Relaxed surfaces of Ti2Nb2C3 (R-3m)

Miller indices refer to the conventional cell with roughly a = 3.1 Å, c = 29.8 Å. A slab's termination, or an adsorbate's site, needn't be the most stable one. Unless it was free, the lattice is the bulk crystal's, which may come from another functional.

A (0001) slab with H added as an adsorbate (9 C, 1 H, 6 Nb and 6 Ti atoms), relaxed in r2SCAN with the first 12 atoms held:
22
Lattice="0 5.3916 0 -4.6692 2.6958 0 0 0 22.1758" pbc="T T F"
Nb 0 0 6.202
Nb -1.556 2.696 6.202
Nb -3.113 5.392 6.202
C -3.113 1.797 7.304
C 0 1.797 7.304
C -1.556 4.493 7.304
Ti -1.556 0.899 8.651
Ti -3.113 3.594 8.651
Ti 0 3.594 8.651
C 0 0 9.838
C -1.556 2.696 9.838
C -3.113 5.392 9.838
Ti -3.113 1.797 11.039
Ti 0 1.797 11.014
Ti -1.556 4.493 11.039
C -1.543 0.906 12.357
C -3.126 3.602 12.357
C 0 3.579 12.357
Nb 0 0.02 13.483
Nb -1.539 2.686 13.483
Nb -3.13 5.382 13.483
H 0 1.797 14.521

A (0001) slab with H added as an adsorbate (9 C, 1 H, 6 Nb and 6 Ti atoms), relaxed in r2SCAN with the first 12 atoms held:
22
Lattice="0 5.3916 0 -4.6692 2.6958 0 0 0 22.1758" pbc="T T F"
Nb 0 0 6.202
Nb -1.556 2.696 6.202
Nb -3.113 5.392 6.202
C -3.113 1.797 7.304
C 0 1.797 7.304
C -1.556 4.493 7.304
Ti -1.556 0.899 8.651
Ti -3.113 3.594 8.651
Ti 0 3.594 8.651
C 0 0 9.838
C -1.556 2.696 9.838
C -3.113 5.392 9.838
Ti -3.11 1.799 11.031
Ti 0 1.794 11.031
Ti -1.559 4.495 11.031
C 0 3.594 12.292
C -1.556 0.899 12.394
C -3.113 3.594 12.394
Nb -1.528 2.712 13.496
Nb -3.14 5.408 13.495
Nb 0 5.359 13.496
H 0 3.594 14.65

A (0001) slab (9 C, 6 Nb and 6 Ti atoms), relaxed in HSE06+D4 with the first 12 atoms held:
21
Lattice="0 5.3916 0 -4.6692 2.6958 0 0 0 22.1758" pbc="T T F"
Nb 0 0 6.202
Nb -1.556 2.696 6.202
Nb -3.113 5.392 6.202
C -3.113 1.797 7.304
C 0 1.797 7.304
C -1.556 4.493 7.304
Ti -1.556 0.899 8.651
Ti -3.113 3.594 8.651
Ti 0 3.594 8.651
C 0 0 9.838
C -1.556 2.696 9.838
C -3.113 5.392 9.838
Ti -3.113 1.797 10.986
Ti 0 1.797 10.986
Ti -1.556 4.493 10.986
C -1.556 0.899 12.329
C -3.113 3.594 12.329
C 0 3.594 12.329
Nb 0 0 13.397
Nb -1.556 2.696 13.397
Nb -3.113 5.392 13.397

A (0001) slab with H added as an adsorbate (9 C, 1 H, 6 Nb and 6 Ti atoms), relaxed in HSE06+D4 with the first 12 atoms held:
22
Lattice="0 5.3916 0 -4.6692 2.6958 0 0 0 22.1758" pbc="T T F"
Nb 0 0 6.202
Nb -1.556 2.696 6.202
Nb -3.113 5.392 6.202
C -3.113 1.797 7.304
C 0 1.797 7.304
C -1.556 4.493 7.304
Ti -1.556 0.899 8.651
Ti -3.113 3.594 8.651
Ti 0 3.594 8.651
C 0 0 9.838
C -1.556 2.696 9.838
C -3.113 5.392 9.838
Ti -3.113 1.797 11.009
Ti 0 1.797 10.983
Ti -1.556 4.493 11.009
C -1.543 0.906 12.309
C -3.126 3.602 12.309
C 0 3.579 12.309
Nb 0 0.019 13.416
Nb -1.54 2.686 13.416
Nb -3.13 5.382 13.416
H 0 1.797 14.437
